Relaxed structures from a DFT study of gaseous [ZnF2]2; name: zinc difluoride dimer

They can include metastable forms and fragments. An ion may have rearranged or come apart. Learned potentials proposed many of the starting structures.

The neutral form of (ZnF2)2 (4 F and 2 Zn atoms, singlet), relaxed in ωB97X-D3(BJ):
6
pbc="F F F"
Zn 1.173 -0.88 0.038
F 2.581 -1.933 0.086
F 0.165 0.273 1.224
Zn -1.174 0.879 -0.038
F -2.584 1.93 -0.085
F -0.162 -0.269 -1.225

The cation of (ZnF2)2 (4 F and 2 Zn atoms, charge +1, doublet), relaxed in ωB97X-D3(BJ):
6
pbc="F F F"
Zn 1.096 -0.599 0.413
F 2.592 -1.642 0.021
F 2.195 -0.961 1.883
Zn -1.998 1.088 -0.786
F -3.425 1.864 -1.334
F -0.459 0.25 -0.197

The anion of (ZnF2)2 (4 F and 2 Zn atoms, charge -1, doublet), relaxed in ωB97X-D3(BJ):
6
pbc="F F F"
Zn 1.852 0.087 -0.082
F 0.577 -1.511 0.129
F 0.511 0.924 1.234
Zn -0.765 -0.035 0.035
F -2.585 -0.12 0.112
F 0.41 0.656 -1.427
